Relaxed crystal structures

RhPtB (Fdd2), relaxed in r2SCAN:
{"group": "Fdd2", "cell": {"a": 8.627, "b": 10.233, "c": 6.653}, "sites": [["Rh", "16b", 0.024, 0.1285, 0], ["Pt", "16b", 0.071, 0.1205, 0.5669], ["B", "16b", 0.0491, 0.2285, 0.2758]]}

FeBeB (Pnma), no spin, relaxed in r2SCAN:
{"group": "Pnma", "cell": {"a": 5.027, "b": 2.929, "c": 6.011}, "sites": [["Fe", "4c", 0.0508, 0.25, 0.688], ["Be", "4c", 0.1421, 0.25, 0.0599], ["B", "4c", 0.7447, 0.25, 0.1268]]}

CoBeB (Fmmm), relaxed in r2SCAN:
{"group": "Fmmm", "cell": {"a": 7.898, "b": 6.402, "c": 3.685}, "sites": [["Co", "8g", 0.1439, 0, 0], ["Be", "8h", 0, 0.3325, 0], ["B", "8f", 0.25, 0.25, 0.25]]}
